Relaxed point defects in Y8Si11 (Imm2)

Each is one defect in a periodic cell, named by the atoms that it adds and removes. Nearby atoms may have rearranged, and its site needn't be the most stable one. Unless it was free, the lattice is the bulk crystal's, which may come from another functional.

One interstitial H atom (HSi44Y32), relaxed in r2SCAN with the lattice free:
77
Lattice="-12.6577 -7.6819 0 16.8759 0.0017 0 18.985 -3.8384 12.026" pbc="T T T"
Y -4.223 -3.845 0.1
Y 0.006 -3.843 0.1
Y 4.222 -3.837 0.102
Y 8.438 -3.85 0.102
Si -6.327 -6.122 1.394
Si -2.108 -6.131 1.41
Si 2.113 -6.117 1.407
Si 6.332 -6.119 1.401
Si 2.11 -1.566 1.394
Si 6.327 -1.568 1.401
Si 10.546 -1.57 1.407
Si 14.767 -1.555 1.41
Si 2.112 -3.839 2.188
Si 6.33 -3.843 2.188
Si 10.547 -3.848 2.188
Si 14.768 -3.842 2.175
Y 0.002 -5.712 3.442
Y 8.442 -5.716 3.45
Y 12.651 -5.721 3.443
Y 4.217 -1.97 3.45
Y 12.657 -1.975 3.442
Y 16.884 -1.964 3.443
Y 4.223 -5.704 3.453
Y 8.437 -1.983 3.453
Si -2.106 -7.717 4.297
Si 2.107 -7.651 4.297
Si 6.326 -7.681 4.335
Si 10.551 -7.686 4.335
Si 6.33 -3.843 4.541
Si 10.556 -3.848 4.539
Si 14.768 -3.842 4.521
Si 18.979 -3.836 4.539
Si 2.108 -9.512 5.838
Si 14.769 -5.854 5.838
Si -2.095 -9.571 5.938
Si 6.315 -9.559 5.928
Si 10.55 -9.559 5.936
Si 6.327 -5.807 5.936
Si 10.562 -5.808 5.928
Si 18.972 -5.796 5.938
Y 4.21 -7.682 6.568
Y 8.439 -7.683 6.57
Y 12.668 -7.684 6.568
Y 16.877 -7.682 6.567
Y 8.447 -3.847 6.619
Y 21.088 -3.838 6.619
Y 12.705 -3.846 6.651
Y 16.83 -3.839 6.651
H 14.768 -3.842 7.673
Y 6.325 -9.597 8.924
Y 10.552 -9.598 8.925
Y 14.773 -9.602 8.924
Y 18.984 -9.644 8.911
Y 10.552 -5.77 8.924
Y 18.981 -5.763 8.924
Y 23.202 -5.766 8.925
Y 14.769 -5.721 8.911
Si 12.668 -7.681 9.546
Si 16.877 -7.682 9.54
Si 21.086 -7.684 9.546
Si 8.439 -7.683 9.554
Si 21.095 -3.84 9.592
Si 25.316 -3.843 9.592
Si 16.915 -3.841 9.657
Si 29.496 -3.842 9.657
Si 8.437 -9.581 11.047
Si 12.661 -9.579 11.042
Si 21.092 -5.786 11.042
Si 25.316 -5.784 11.047
Si 16.877 -9.562 11.061
Si 21.097 -9.564 11.058
Si 16.877 -5.802 11.061
Si 29.532 -5.799 11.058
Y 18.986 -3.839 12.022
Y 23.205 -3.842 12.014
Y 27.425 -3.844 12.022
Y 31.643 -3.841 12.017
